Relaxed structures: amorphous Ta79Pb21 oxide

A learned potential made each cell by melting and quenching, and DFT then relaxed it at 0 K.

A cell of the glass, with its volume free (O67Pb7Ta24), relaxed in r2SCAN+rVV10:
98
Lattice="11.2593 0 0 0 11.2593 0 0 0 11.2593" pbc="T T T"
O 0.841 2.004 0.145
Pb 3.961 7.965 0.073
Ta 10.883 0.431 0.314
Pb 4.854 4.03 0.293
Ta 8.26 2.163 0.392
O 2.4 3.785 0.577
O 10.627 9.85 0.774
O 6.064 10.243 0.77
O 3.495 5.921 0.885
O 9.147 3.722 1.022
Ta 1.595 5.577 1.018
O 6.558 1.851 1.239
Ta 7.548 6.416 1.202
O 9.359 1.049 1.482
O 5.915 7.171 1.492
O 8.51 8.083 1.512
Ta 5.078 0.486 1.566
O 10.912 6.392 1.609
O 3.628 1.877 1.738
Ta 1.783 2.304 1.934
O 3.525 10.48 1.91
O 0.887 0.557 2.079
O 0.591 3.941 2.196
O 5.768 4.191 2.369
O 1.15 8.789 2.429
Ta 9.976 4.405 2.699
O 8.279 5.506 2.687
O 1.831 6.354 2.802
O 5.778 0.141 3.202
Ta 0.026 7.324 3.253
Ta 2.386 9.87 3.286
Pb 5.918 8.611 3.501
O 9.6 3.072 3.844
O 3.44 8.41 3.84
O 10.003 8.557 3.756
O 1.834 2.211 3.894
Ta 5.112 4.354 4.03
O 3.169 4.611 3.955
O 10.506 5.718 4.081
O 4.932 6.366 4.123
Pb 10.737 0.827 4.44
Ta 3.019 6.456 4.376
O 3.304 11.196 4.593
O 4.535 2.589 4.69
O 7.704 7.587 4.738
O 1.028 9.997 4.818
O 1.264 7.351 4.939
Pb 6.931 0.933 4.99
O 8.846 10.676 5.059
Ta 2.985 1.559 5.325
O 6.455 4.438 5.388
Ta 8.938 8.835 5.43
Pb 8.5 5.568 5.683
O 6.122 10.265 5.807
O 3.248 6.014 6.277
O 10.378 7.938 6.282
Ta 0.892 8.809 6.346
O 1.342 1.227 6.381
O 2.737 9.023 6.883
O 5.146 7.933 7.016
O 3.938 1.706 7.077
O 7.999 8.626 7.153
O 0.015 10.173 7.29
O 7.196 2.37 7.417
Pb 5.594 3.959 7.448
Ta 6.319 9.381 7.437
O 9.902 1.215 7.548
Ta 3.406 7.356 7.599
O 1.291 7.364 7.911
Ta 0.429 0.622 8.058
O 7.313 5.43 8.106
O 7.625 10.939 8.289
O 5.218 10.924 8.376
O 2.319 0.031 8.622
Ta 8.298 1.421 8.563
Ta 3.849 0.935 8.849
O 0.571 2.448 8.761
O 1.813 4.978 8.822
O 10.075 5.558 8.839
O 3.882 6.942 9.303
Ta 0.447 6.457 9.417
O 6.087 8.893 9.427
O 3.31 2.653 9.595
Ta 8.342 5.179 9.578
O 8.378 3.277 9.729
O 10.641 7.999 9.847
O 0.196 11.151 9.847
Ta 1.569 3.474 9.912
O 7.09 1.224 10.171
Ta 6.369 10.608 10.165
O 9.517 1.256 10.363
O 8.248 9.92 10.569
O 4.64 0.449 10.655
O 8.551 6.823 10.711
O 0.356 4.829 10.806
O 1.522 7.005 10.96
O 7.007 5.072 11.112
Ta 9.413 8.664 11.181

A cell of the glass, with its volume free (O67Pb7Ta24), relaxed in r2SCAN+rVV10:
98
Lattice="11.2331 0 0 0 11.2331 0 0 0 11.2331" pbc="T T T"
O 1.086 4.577 -0.001
O 3.339 6.243 0.033
O 0.266 7.84 0.032
Ta 6.32 8.644 0.123
O 7.419 4.515 0.419
O 8.965 0.584 0.461
O 10.425 2.908 0.526
O 3.748 3.393 0.698
O 9.504 8.371 1.375
Ta 8.937 10.21 1.432
O 10.096 5.48 1.488
O 2.421 0.791 1.571
O 2.07 7.682 1.581
Ta 0.235 4.11 1.716
O 5.028 8.273 1.659
O 7.089 9.604 1.759
O 11.01 10.292 1.751
Ta 4.251 1.869 1.861
O 5.958 2.764 2.016
Ta 0.233 8.441 1.968
Ta 3.355 6.255 2.067
O 5.086 5.469 2.208
Ta 6.786 4.516 2.297
O 2.051 4.973 2.338
O 5.083 0.183 2.389
O 0.757 2.62 2.72
O 7.748 6.21 2.669
Ta 5.477 9.727 2.992
O 8.896 10.764 3.205
O 10.671 7.364 3.31
Pb 0.905 0.462 3.36
O 8.362 3.86 3.414
O 3.593 2.222 3.538
Ta 9.496 5.865 3.477
O 1.284 9.125 3.547
O 10.939 4.645 3.661
O 3.202 6.954 3.871
O 3.966 9.454 4.069
O 6.155 4.37 4.285
O 6.602 10.013 4.427
O 7.585 1.371 4.688
Pb 1.721 3.813 4.791
Ta 2.457 8.507 4.884
Pb 5.474 6.49 4.983
Ta 7.45 3.161 5.112
Ta 8.405 10.814 5.133
O 9.106 6.206 5.31
Pb 4.552 0.888 5.465
O 8.643 8.881 5.51
O 10.164 0.011 5.557
O 1.215 7.332 5.825
O 2.263 10.166 6.038
O 0.078 2.667 6.214
O 5.982 2.767 6.339
O 8.718 3.631 6.41
O 3.226 2.54 6.49
O 4.444 5.189 6.499
O 3.702 8.1 6.557
Ta 8.479 7.487 6.703
O 6.87 6.579 6.852
O 7.783 11.027 6.97
Pb 0.315 0.459 7.268
O 0.341 5.158 7.26
Ta 4.498 3.551 7.418
Ta 10.379 3.745 7.417
Ta 0.637 7.127 7.629
O 4.72 10.551 7.617
Ta 3.086 9.481 7.728
O 10.043 7.313 7.843
O 1.135 8.941 8.03
O 7.864 8.653 8.157
Pb 5.19 6.61 8.578
O 4.745 2.006 8.69
O 6.125 4.303 8.747
O 10.722 2.568 8.848
Ta 8.061 10.438 8.777
O 3.434 4.445 8.871
O 9.079 4.793 8.878
O 9.704 0.031 8.988
O 2.844 11.011 9.129
O 1.368 6.574 9.301
O 3.319 8.278 9.254
Ta 4.856 0.307 9.362
O 6.744 0.34 9.452
O 8.246 2.362 9.844
Ta 7.63 4.073 9.805
O 2.126 2.18 10.134
O 5.269 9.619 10.251
Ta 10.027 1.619 10.479
Ta 2.659 3.872 10.497
O 6.63 7.008 10.591
O 0.32 0.489 10.724
Ta 2.152 7.695 10.696
O 8.036 9.507 10.71
Pb 9.441 6.821 10.855
Ta 2.171 0.248 10.98
O 4.208 0.787 11.129
O 2.187 9.614 11.218
